Relaxed structures: Al0.1875Ga0.8125N/In0.125Ga0.875N on GaN(0001)

Each layer is strained to the substrate's lattice, and an alloy is one quasirandom cell.

A superlattice of the two layers (Al4Ga41In3N48), relaxed in r2SCAN:
96
Lattice="6.364 0 0 -3.182 5.5114 0 0 0 31.2725" pbc="T T T"
N 0 1.817 0.63
N 3.182 1.876 0.633
N -1.638 4.569 0.663
N 1.639 4.569 0.663
Ga 0 3.666 1.249
Ga 1.594 0.913 1.268
Ga 4.77 0.913 1.268
Al 3.182 3.665 1.276
N 1.593 0.914 3.213
N 4.771 0.914 3.213
N 0 3.669 3.205
N 3.182 3.666 3.168
Ga 0 1.832 3.846
Ga 3.182 1.837 3.845
Ga -1.595 4.584 3.84
Ga 1.595 4.584 3.84
N 0 1.832 5.794
N 3.182 1.833 5.791
N -1.592 4.591 5.794
N 1.592 4.591 5.794
Ga 1.592 0.918 6.439
Ga 4.772 0.918 6.439
Ga 0 3.67 6.429
Ga 3.182 3.669 6.43
N 1.592 0.956 8.4
N 4.772 0.956 8.4
N 0 3.634 8.38
N 3.182 3.632 8.374
Al 0 1.835 8.983
Al 3.182 1.837 8.987
Ga -1.593 4.589 8.999
Ga 1.593 4.589 8.999
N 0 1.839 10.869
N 3.182 1.88 10.877
N -1.625 4.572 10.947
N 1.625 4.572 10.947
Ga 1.596 0.928 11.529
Ga 4.768 0.928 11.529
Al 3.182 3.663 11.536
Ga 0 3.668 11.557
N 3.182 3.662 13.425
N 1.599 0.927 13.475
N 4.765 0.928 13.475
N 0 3.671 13.513
Ga 0 1.819 14.117
Ga 3.182 1.845 14.136
Ga -1.613 4.6 14.103
Ga 1.613 4.6 14.103
N 0 1.731 16.048
N -1.687 4.648 16.038
N 1.686 4.648 16.038
N 3.182 1.839 16.107
Ga 1.582 0.915 16.746
Ga 4.782 0.915 16.746
Ga 3.182 3.685 16.745
In 0 3.679 16.78
N 1.586 0.918 18.719
N 4.778 0.918 18.719
N 3.182 3.68 18.709
N 0 3.675 18.894
Ga 0 1.82 19.424
Ga 3.182 1.842 19.356
Ga -1.611 4.602 19.409
Ga 1.611 4.602 19.409
N 3.182 1.849 21.311
N 0 1.833 21.384
N -1.607 4.598 21.353
N 1.607 4.598 21.353
Ga 1.612 0.92 21.984
Ga 4.751 0.92 21.984
Ga 0 3.697 21.977
Ga 3.182 3.669 22.008
N 1.693 0.879 23.913
N 4.671 0.879 23.913
N 0 3.788 23.927
N 3.182 3.667 23.971
Ga 3.182 1.833 24.642
Ga -1.596 4.611 24.602
Ga 1.596 4.611 24.602
In 0 1.833 24.654
N 3.182 1.836 26.632
N -1.683 4.656 26.554
N 1.683 4.656 26.554
N 0 1.742 26.757
Ga 1.601 0.906 27.326
Ga 4.763 0.906 27.326
Ga 3.182 3.688 27.266
In 0 3.721 27.363
N 1.602 0.9 29.295
N 4.762 0.9 29.295
N 3.182 3.671 29.25
N 0 3.675 29.472
Ga 3.182 1.838 29.939
Ga 0 1.806 29.955
Ga -1.616 4.589 29.986
Ga 1.616 4.589 29.986
